Relaxed surfaces of Ti5P3 (Pnma)

Miller indices refer to the conventional cell with roughly a = 9.8 Å, b = 7.4 Å, c = 6.5 Å. A slab's termination, or an adsorbate's site, needn't be the most stable one. Unless it was free, the lattice is the bulk crystal's, which may come from another functional.

A (011) slab (36 P and 60 Ti atoms), relaxed in r2SCAN:
96
Lattice="9.7704 0 0 0 9.8432 0 0 0 28.5533" pbc="T T F"
P 6.615 3.633 7.433
P 8.04 8.554 7.433
Ti 7.647 1.304 7.638
P 0.195 1.819 7.636
Ti 7.008 6.225 7.638
P 4.69 6.741 7.636
Ti 4.944 1.889 8.091
Ti 9.065 4.02 8.108
Ti 9.712 6.81 8.091
Ti 5.591 8.942 8.108
Ti 4.286 4.542 8.611
Ti 0.6 9.464 8.611
P 3.193 0.204 8.924
P 1.692 5.126 8.924
Ti 2.004 2.559 8.99
Ti 2.881 7.48 8.99
P 6.562 0.995 9.765
P 8.093 5.916 9.765
Ti 6.945 3.539 9.963
Ti 7.71 8.46 9.963
Ti 9.105 1.747 10.101
Ti 5.55 6.669 10.101
Ti 4.168 2.221 10.645
Ti 0.717 7.142 10.645
Ti 0.019 4.308 10.75
Ti 4.866 9.229 10.75
P 5.008 4.516 10.984
P 9.648 9.437 10.984
Ti 2.67 4.876 11.369
Ti 2.215 9.798 11.369
P 1.707 2.527 11.472
P 3.178 7.448 11.472
P 8.097 3.031 12.244
P 6.559 7.953 12.244
Ti 7.059 0.726 12.304
Ti 7.597 5.648 12.304
P 4.728 1.052 12.655
P 0.158 5.973 12.655
Ti 0.01 1.243 12.921
Ti 4.875 6.165 12.921
Ti 5.602 3.353 12.993
Ti 9.054 8.275 12.993
Ti 0.699 3.833 13.562
Ti 4.186 8.754 13.562
Ti 2.869 2.013 13.773
Ti 2.016 6.934 13.773
P 3.182 4.569 13.97
P 1.703 9.491 13.97
P 8.067 0.352 14.583
P 6.588 5.274 14.583
Ti 7.755 2.909 14.78
Ti 6.901 7.83 14.78
Ti 5.585 1.089 14.991
Ti 9.071 6.011 14.991
Ti 0.717 1.568 15.56
Ti 4.895 3.679 15.633
Ti 4.168 6.49 15.56
Ti 9.76 8.6 15.633
P 9.613 3.87 15.899
P 5.043 8.791 15.899
Ti 2.174 4.195 16.249
Ti 2.712 9.117 16.249
P 3.212 1.89 16.309
P 1.673 6.812 16.309
P 6.592 2.395 17.081
P 8.063 7.317 17.081
Ti 7.556 0.046 17.184
Ti 7.1 4.967 17.184
P 0.123 0.406 17.569
P 4.762 5.327 17.569
Ti 4.904 0.614 17.803
Ti 9.751 5.536 17.803
Ti 9.053 2.701 17.908
Ti 5.602 7.623 17.908
Ti 4.22 3.174 18.453
Ti 0.665 8.096 18.453
Ti 2.06 1.383 18.59
Ti 2.825 6.304 18.59
P 1.677 3.927 18.788
P 3.208 8.849 18.788
Ti 6.889 2.363 19.563
P 8.079 4.717 19.63
Ti 7.767 7.285 19.563
P 6.577 9.639 19.63
Ti 9.171 0.38 19.942
Ti 5.485 5.301 19.942
Ti 4.18 0.902 20.445
Ti 0.705 5.823 20.445
Ti 0.059 3.033 20.463
Ti 4.826 7.955 20.463
P 5.08 3.102 20.917
Ti 2.762 3.618 20.915
P 9.575 8.024 20.917
Ti 2.123 8.539 20.915
P 1.73 1.289 21.121
P 3.155 6.21 21.121

A (011) slab (36 P and 60 Ti atoms), relaxed in r2SCAN:
96
Lattice="9.7704 0 0 0 9.8432 0 0 0 28.7306" pbc="T T F"
P 6.542 1.024 7.423
P 8.113 5.945 7.423
Ti 6.986 3.576 7.847
Ti 7.669 8.498 7.847
Ti 8.939 1.585 8.024
Ti 5.717 6.506 8.024
Ti 4.16 2.089 8.185
Ti 0.725 7.01 8.185
P 4.773 4.348 8.276
P 0.112 9.27 8.276
Ti 9.702 4.251 8.448
Ti 4.953 9.173 8.448
P 1.688 2.478 8.923
P 3.197 7.4 8.923
Ti 2.591 4.842 9.235
Ti 2.294 9.763 9.235
Ti 6.955 0.804 10.015
P 8.092 3.065 9.972
Ti 7.7 5.726 10.015
P 6.564 7.987 9.972
P 4.612 1.059 10.246
P 0.273 5.981 10.246
Ti 0.021 1.254 10.536
Ti 5.545 3.442 10.549
Ti 4.865 6.176 10.536
Ti 9.111 8.363 10.549
Ti 0.689 3.828 11.234
Ti 4.196 8.75 11.234
Ti 2.837 2.044 11.45
Ti 2.048 6.966 11.45
P 3.192 4.573 11.633
P 1.694 9.495 11.633
P 8.074 0.35 12.203
P 6.581 5.272 12.203
Ti 7.725 2.904 12.446
Ti 6.93 7.826 12.446
Ti 5.538 1.102 12.618
Ti 9.117 6.024 12.618
Ti 0.707 1.586 13.191
Ti 4.179 6.508 13.191
Ti 4.886 3.657 13.275
Ti 9.769 8.579 13.275
P 9.612 3.878 13.553
P 5.044 8.8 13.553
Ti 2.186 4.209 13.929
Ti 2.699 9.131 13.929
P 3.195 1.897 13.986
P 1.691 6.819 13.986
P 6.576 2.38 14.745
P 8.08 7.301 14.745
Ti 7.585 0.068 14.802
Ti 7.071 4.99 14.802
P 0.159 0.399 15.178
P 4.727 5.321 15.178
Ti 4.884 0.62 15.456
Ti 9.064 2.691 15.539
Ti 0.001 5.542 15.456
Ti 5.592 7.612 15.539
Ti 4.232 3.175 16.113
Ti 0.653 8.097 16.113
Ti 2.045 1.373 16.285
Ti 2.84 6.295 16.285
P 1.696 3.927 16.528
P 3.189 8.849 16.528
P 8.077 4.626 17.097
P 6.579 9.547 17.097
Ti 6.934 2.233 17.28
Ti 7.722 7.155 17.28
Ti 9.081 0.449 17.497
Ti 5.575 5.371 17.497
Ti 4.225 0.836 18.182
Ti 9.75 3.023 18.195
Ti 0.66 5.757 18.182
Ti 4.906 7.945 18.195
P 5.158 3.218 18.485
P 9.497 8.14 18.485
Ti 2.815 3.473 18.716
Ti 2.07 8.395 18.716
P 1.679 1.212 18.758
P 3.207 6.133 18.758
Ti 7.477 4.357 19.495
Ti 7.179 9.279 19.495
P 8.083 1.799 19.808
P 6.573 6.721 19.808
Ti 0.068 0.026 20.283
Ti 4.817 4.948 20.283
Ti 5.611 2.188 20.546
P 9.658 4.851 20.454
Ti 9.045 7.11 20.546
P 4.997 9.772 20.454
Ti 0.831 2.692 20.706
Ti 4.054 7.614 20.706
Ti 2.784 0.701 20.884
Ti 2.101 5.622 20.884
P 3.228 3.253 21.308
P 1.657 8.175 21.308

A (010) slab (24 P and 40 Ti atoms), relaxed in r2SCAN:
64
Lattice="6.4885 0 0 0 9.7704 0 0 0 29.3691" pbc="T T F"
P 3.911 3.178 7.495
P 5.822 8.063 7.495
Ti 4.465 0.659 7.708
Ti 5.268 5.544 7.708
P 0.671 4.603 8.877
P 2.573 9.488 8.877
Ti 0.115 0.003 9.169
Ti 2.256 2.169 9.236
Ti 3.129 4.889 9.169
Ti 0.988 7.054 9.236
Ti 5.54 2.85 9.313
Ti 4.192 7.735 9.313
Ti 4.431 0.653 10.6
Ti 5.302 5.539 10.6
P 3.688 3.174 10.98
P 6.045 8.059 10.98
P 0.477 1.668 11.052
P 2.768 6.554 11.052
Ti 1.277 4.248 11.268
Ti 1.968 9.133 11.268
P 3.759 0.142 12.84
Ti 2.274 2.003 12.819
Ti 5.458 2.701 12.81
P 5.973 5.027 12.84
Ti 0.97 6.888 12.819
Ti 4.275 7.586 12.81
Ti 3.439 4.884 12.85
Ti 6.294 9.769 12.85
Ti 1.253 4.168 14.334
Ti 1.991 9.053 14.334
P 0.448 1.705 14.618
P 2.796 6.59 14.618
P 3.693 3.18 14.751
P 6.04 8.065 14.751
Ti 4.497 0.717 15.035
Ti 5.235 5.602 15.035
Ti 0.195 0.001 16.519
P 0.515 4.743 16.53
Ti 3.049 4.886 16.519
P 2.729 9.628 16.53
Ti 2.213 2.184 16.559
Ti 5.518 2.882 16.55
Ti 1.031 7.069 16.559
Ti 4.215 7.768 16.55
Ti 4.521 0.637 18.102
Ti 5.212 5.522 18.102
P 3.721 3.217 18.317
P 6.012 8.102 18.317
P 0.443 1.711 18.389
P 2.801 6.596 18.389
Ti 1.187 4.232 18.769
Ti 2.058 9.117 18.769
Ti 2.296 2.035 20.057
Ti 5.5 2.716 20.133
Ti 0.948 6.92 20.057
Ti 4.233 7.601 20.133
Ti 3.359 4.882 20.2
Ti 6.374 9.767 20.2
P 3.916 0.283 20.492
P 5.817 5.168 20.492
Ti 1.221 4.227 21.661
Ti 2.024 9.112 21.661
P 0.667 1.707 21.874
P 2.578 6.592 21.874

A (100) slab (24 P and 40 Ti atoms), relaxed in r2SCAN with the first 32 atoms held:
64
Lattice="6.4885 0 0 0 7.4018 0 0 0 33.2552" pbc="T T F"
P 3.707 0.067 12.235
P 3.707 3.634 12.235
Ti 5.548 1.85 12.564
Ti 5.472 5.551 12.722
Ti 2.228 1.85 13.238
Ti 2.304 5.551 13.395
P 0.463 3.768 13.724
P 0.463 7.335 13.724
Ti 4.503 0.334 14.71
Ti 4.503 3.367 14.71
P 3.745 5.551 15.289
Ti 0.195 1.85 15.422
Ti 6.293 5.551 15.423
P 2.744 1.85 15.556
Ti 1.985 4.035 16.135
Ti 1.985 7.068 16.135
P 6.026 0.067 17.12
P 6.026 3.634 17.12
Ti 4.185 1.85 17.449
Ti 4.261 5.551 17.607
Ti 1.017 1.85 18.123
Ti 0.941 5.551 18.281
P 2.782 3.768 18.609
P 2.782 7.335 18.609
Ti 5.229 0.334 19.595
Ti 5.229 3.367 19.595
P 5.988 5.551 20.174
Ti 3.049 1.85 20.307
Ti 3.44 5.551 20.308
P 0.5 1.85 20.441
Ti 1.259 4.035 21.02
Ti 1.259 7.068 21.02
P 5.991 0.034 7.49
P 5.991 3.667 7.49
Ti 4.344 1.85 7.79
Ti 4.487 5.551 8.092
Ti 0.909 1.85 8.407
Ti 0.948 5.551 8.506
P 2.801 3.727 8.833
P 2.801 7.375 8.833
Ti 5.21 0.356 9.949
Ti 5.21 3.345 9.949
P 5.973 5.551 10.367
Ti 3.032 1.85 10.567
Ti 3.449 5.551 10.554
P 0.546 1.85 10.734
Ti 1.263 4.06 11.204
Ti 1.263 7.042 11.204
P 3.676 0.056 22.011
P 3.676 3.645 22.011
Ti 5.501 1.85 22.31
Ti 5.465 5.551 22.472
Ti 2.172 1.85 23.076
Ti 2.286 5.551 23.23
P 0.421 3.752 23.522
P 0.421 7.351 23.522
Ti 4.459 0.301 24.424
Ti 4.459 3.4 24.424
Ti 6.207 5.551 25.138
Ti 0.148 1.85 25.153
P 3.738 5.551 25.379
P 2.882 1.85 25.533
Ti 1.849 4.036 25.603
Ti 1.849 7.067 25.603

A (111) slab (36 P and 60 Ti atoms), relaxed in r2SCAN with the first 35 atoms held:
96
Lattice="9.8432 0 0 4.2772 10.9209 0 0 0 27.6801" pbc="T T F"
Ti 1.367 0.138 11.6
P 3.922 0.525 11.56
Ti 10.28 3.142 11.715
Ti 8.118 1.218 12.378
P 4.633 3.835 12.534
Ti 7.187 4.222 12.494
P 3.216 7.144 12.742
Ti 2.266 4.966 12.865
Ti 7.936 7.16 13.006
P 9.554 5.167 13.199
P 6.161 8.984 13.156
Ti 5.54 1.569 13.269
Ti 5.358 6.237 13.261
P 10.26 1.347 13.415
Ti 10.759 7.757 13.409
Ti 13.399 9.391 13.43
Ti 2.717 2.249 13.504
Ti 8.477 9.853 13.661
P 11.083 10.316 13.822
P 7.315 2.784 14.637
Ti 9.92 3.248 14.798
P 3.86 0.832 15.044
Ti 4.999 3.709 15.029
Ti 7.639 5.344 15.049
Ti 5.837 10.852 14.955
Ti 8.58 0.611 15.19
Ti 3.196 6.863 15.198
P 2.393 4.116 15.302
P 8.843 7.934 15.26
Ti 10.462 5.94 15.452
Ti 6.289 8.135 15.593
P 5.339 5.957 15.717
P 3.922 9.266 15.925
Ti 11.21 8.879 15.965
Ti 6.003 0.962 16.08
Ti 4.567 5.383 7.531
Ti 2.529 3.743 8.244
P 8.875 6.057 8.182
P 7.4 9.425 8.175
Ti 11.539 6.281 8.291
Ti 6.588 7.224 8.707
Ti 12.244 9.336 8.747
P 4.815 3.358 8.828
P 4.02 7.423 8.767
P 6.241 0.161 8.888
Ti 9.854 3.873 8.91
Ti 9.545 8.507 8.895
Ti 5.185 9.956 9.042
Ti 3.693 0.626 9.115
Ti 6.935 4.607 9.151
P 1.271 1.575 9.258
Ti 8.58 1.058 9.497
P 11.625 4.956 10.348
Ti 4.331 5.368 10.377
Ti 5.859 2.167 10.623
P 8.148 3.119 10.59
Ti 9.236 5.819 10.715
Ti 11.88 7.527 10.684
Ti 3.039 2.784 10.794
Ti 7.453 9.099 10.754
P 13.147 10.087 10.941
P 6.619 6.28 11.004
Ti 4.897 8.129 11.087
P 9.568 8.129 11.339
Ti 10.6 10.284 11.29
Ti 8.1 9.965 16.747
P 10.203 1.611 16.902
Ti 2.925 2.004 16.895
P 8.837 4.956 17.097
Ti 7.794 2.811 17.162
Ti 3.644 4.987 17.363
P 5.254 3.024 17.518
P 11.761 6.844 17.463
Ti 10.96 4.012 17.693
Ti 9.187 7.275 17.73
Ti 6.526 5.597 17.772
Ti 5.538 10.279 17.804
Ti 8.242 0.053 17.902
P 10.223 10.009 17.874
Ti 4.188 7.716 18.102
P 6.782 8.11 18.086
Ti 5.562 1.147 18.979
P 3.022 0.662 19.131
Ti 11.471 8.571 19.276
Ti 10.437 1.574 19.351
Ti 3.385 3.174 19.414
Ti 8.875 4.611 19.543
Ti 8.42 9.278 19.46
P 7.883 2.033 19.582
P 3.841 9.657 19.572
Ti 6.177 3.806 19.714
P 4.533 5.688 19.686
Ti 11.78 5.887 19.727
Ti 6.956 6.693 20.083
P 11.02 3.704 20.279
P 9.507 7.116 20.255
